Cubic ScNi4Ga from first principles

This crystal was built from ScNi4Zn (F-43m; itself a constructed crystal) by replacing Zn by Ga.

How was it computed?
r2SCAN: meta-GGA DFT (our DFT code), gave the structure
HSE06: hybrid DFT (our DFT code), relaxed for itself

Computing times, on virtual CPUs of a shared AMD EPYC server
Method | k-points | One run
r2SCAN (our DFT code) | 11×11×11 | 54 s on 1 CPU
SCAN (GPAW) | 11×11×11 | not given
HSE06 (our DFT code) | 9×9×9 | 56 s on 8 CPUs
HISS (our DFT code) | 9×9×9 | 61 s on 8 CPUs
PBEsol+DMFT (w2dynamics) | 16×16×16 | not given
One run is the wall time to compute the 6-atom cell from scratch, at fixed geometry with those k-points, plus any analysis of its bands, orbitals and charges, which differs between methods. DMFT's k-points and times are for primitive cells, which can have fewer atoms, and one run covers its bands and all the iterations of its loop.

The properties listed below are for a state with no moment on Ni. The plasma energy is the unscreened one, from the bands' slopes on the Fermi surface, which was sampled on a fine grid of its own, and not on the k-mesh. It is not the plasmon's energy, which is shifted by transitions between bands. Among metals that have been measured, Drude fits to optical data mostly come within 10% of such values for simple and noble metals. They are up to about 40% lower for transition metals and their compounds, and lower still for strongly correlated ones. The resistivity is only the part that phonons cause in a perfect, ordered crystal, by the Boltzmann equation with harmonic phonons and no thermal expansion. In tests, half of 74 compounds measured 1.1 to 2 times r2SCAN's value, or 1.2 to 2.1 times PBEsol's, in part from their defects. A quarter measured more, carbides often several times as much, and a few about a third less than was computed. With a mean free path under about 3 nm a real metal's resistivity begins to saturate. That is left out, and may be why PBEsol puts titanium's and vanadium's about 25% high. Vanadium's is 60% high in r2SCAN, which makes its coupling too strong. HSE06 tends to make a metal's bands too wide and its moments too large, so a GGA is often nearer to measurement.

What does the calculation predict?
Property | Method and value
Formation energy (eV/atom) | r2SCAN gives −0.421, HSE06 gives −0.385
Volume per atom (Å³) | r2SCAN gives 12.55, HSE06 gives 12.60
Resistivity from phonons at 300 K (mean over directions), in μΩ cm | r2SCAN gives 41.7
Drude plasma energy (mean over directions), in eV | r2SCAN gives 3.65

It has no band gap in r2SCAN, and the states at the Fermi level are mainly Ni d. It has none in HSE06 or HISS either. Dynamical mean-field theory (PBEsol+DMFT in w2dynamics; U = 8.5 eV and J = 0.93 eV on Ni d) describes the paramagnet at 600 K. Such results depend on U and J. The paramagnet is a Fermi liquid. It has a mass enhancement of 1.4 and no large unscreened d moment.

What is known of its stability?
At 0 K, r2SCAN finds no imaginary vibration in a supercell of 384 atoms.

Where are the atoms?
data_ScNi4Ga
_symmetry_space_group_name_H-M 'F-43m'
_symmetry_Int_Tables_number 216
_cell_length_a 6.703
_cell_length_b 6.703
_cell_length_c 6.703
_cell_angle_alpha 90
_cell_angle_beta 90
_cell_angle_gamma 90
loop_
_atom_site_label
_atom_site_fract_x
_atom_site_fract_y
_atom_site_fract_z
Sc1 0 0 0
Ni1 0.1242 0.1242 0.6242
Ga1 0.25 0.25 0.25